Relaxed structures: Mg2Y3Au3In

Films of Mg2Y3Au3In with (010) faces were cut to different thicknesses. Each has the bulk's composition, and bare surfaces. Indices refer to the conventional cell of the ordered crystal (Amm2). On the hexagonal axes of the simpler crystal in which Mg and In aren't told apart, (010) is of the type {10-10}. The in-plane lattice was held at the bulk's, and all atoms relaxed.

Mg2Y3Au3In (Amm2), relaxed in PBEsol:
{"group": "Amm2", "cell": {"a": 3.938, "b": 13.149, "c": 7.667}, "sites": [["Au", "2b", 0.5, 0, 0.401], ["Au", "4d", 0, 0.1695, 0.92], ["In", "2a", 0, 0, 0.6691], ["Mg", "4d", 0, 0.126, 0.2889], ["Y", "2b", 0.5, 0, 0.0023], ["Y", "4e", 0.5, 0.203, 0.6208]]}

The (010) surface of Mg2Y3Au3In (Amm2), 6.5 Å film, relaxed in r2SCAN:
9
Lattice="3.9786 0.0005 0 -0.0011 7.7357 0 0 0 18.2692" pbc="T T F"
Y 0 1.111 6.722
Au 1.989 3.312 7.044
Mg 1.988 6.037 7.359
In 1.989 1.143 9.135
Y -0.001 3.848 9.135
Au -0.001 6.827 9.135
Mg 1.988 6.037 10.91
Au 1.989 3.312 11.225
Y 0 1.111 11.548

The (010) surface of Mg2Y3Au3In (Amm2), 6.5 Å film, relaxed in PBEsol:
9
Lattice="3.9378 0.0006 0 -0.001 7.6666 0 0 0 18.2692" pbc="T T F"
Y 0 1.106 6.728
Au 1.968 3.264 7.056
Mg 1.968 5.973 7.347
In 1.969 1.153 9.135
Y 0 3.811 9.135
Au -0.001 6.794 9.135
Mg 1.968 5.973 10.922
Au 1.968 3.264 11.214
Y 0 1.106 11.541

The (010) surface of Mg2Y3Au3In (Amm2), 13.0 Å film, relaxed in r2SCAN:
18
Lattice="3.9786 0.0005 0 -0.0011 7.7357 0 0 0 24.7748" pbc="T T F"
Y 0 1.164 6.608
Au 1.989 3.261 7.036
Mg 1.988 5.987 7.221
Au -0.001 6.907 8.91
Y -0.001 3.87 9.118
In 1.989 1.226 9.198
Mg 1.988 6.128 10.688
Au 1.989 3.271 11.341
Y 0 0.924 11.772
Y -0.001 4.792 13.003
Au 1.988 7.139 13.434
Mg 1.989 2.26 14.087
In 1.989 5.094 15.576
Y 0 0.002 15.657
Au 0 3.039 15.865
Mg 1.989 2.119 17.553
Au 1.988 7.129 17.739
Y -0.001 5.032 18.167

The (010) surface of Mg2Y3Au3In (Amm2), 13.0 Å film, relaxed in PBEsol:
18
Lattice="3.9378 0.0006 0 -0.001 7.6666 0 0 0 24.7748" pbc="T T F"
Y 0 1.154 6.657
Au 1.968 3.226 7.066
Mg 1.968 5.933 7.245
Au -0.001 6.861 8.949
Y -0.001 3.835 9.136
In 1.969 1.23 9.222
Mg 1.968 6.06 10.716
Au 1.968 3.235 11.348
Y 0 0.912 11.769
Y -0.001 4.746 13.006
Au 1.968 7.068 13.427
Mg 1.969 2.226 14.059
Y 0 0.001 15.639
In 1.968 5.063 15.553
Au 0 3.027 15.826
Mg 1.969 2.1 17.53
Au 1.968 7.059 17.709
Y -0.001 4.987 18.118

The (010) surface of Mg2Y3Au3In (Amm2), 19.5 Å film, relaxed in r2SCAN:
27
Lattice="3.9786 0.0005 0 -0.0011 7.7357 0 0 0 31.2804" pbc="T T F"
Y 0 1.169 6.536
Au 1.989 3.258 6.969
Mg 1.988 5.987 7.158
Au -0.001 6.908 8.847
In 1.989 1.228 9.143
Y -0.001 3.87 9.051
Mg 1.988 6.131 10.634
Au 1.989 3.277 11.292
Y 0 0.927 11.727
Y -0.001 4.802 12.959
Au 1.988 7.122 13.403
Mg 1.989 2.24 13.991
Y 0 0.006 15.64
Au 0 3.084 15.64
In 1.989 5.153 15.64
Mg 1.989 2.24 17.289
Au 1.988 7.122 17.877
Y -0.001 4.802 18.322
Y 0 0.927 19.553
Au 1.989 3.277 19.988
Mg 1.988 6.131 20.647
In 1.989 1.228 22.138
Y -0.001 3.87 22.23
Au -0.001 6.908 22.433
Mg 1.988 5.987 24.123
Au 1.989 3.258 24.312
Y 0 1.169 24.745

The (010) surface of Mg2Y3Au3In (Amm2), 19.5 Å film, relaxed in PBEsol:
27
Lattice="3.9378 0.0006 0 -0.001 7.6666 0 0 0 31.2804" pbc="T T F"
Y 0 1.16 6.608
Au 1.968 3.224 7.023
Mg 1.968 5.934 7.204
Au -0.001 6.863 8.908
Y 0 3.837 9.093
In 1.969 1.232 9.188
Mg 1.968 6.063 10.685
Au 1.968 3.239 11.32
Y 0 0.913 11.747
Y -0.001 4.756 12.985
Au 1.968 7.052 13.42
Mg 1.969 2.209 13.989
Y 0 0.009 15.64
Au 0 3.073 15.64
In 1.968 5.123 15.64
Mg 1.969 2.209 17.292
Au 1.968 7.052 17.86
Y -0.001 4.756 18.296
Y 0 0.913 19.533
Au 1.968 3.239 19.96
Mg 1.968 6.063 20.595
In 1.969 1.232 22.092
Y 0 3.837 22.187
Au -0.001 6.863 22.372
Mg 1.968 5.934 24.076
Au 1.968 3.224 24.257
Y 0 1.16 24.672
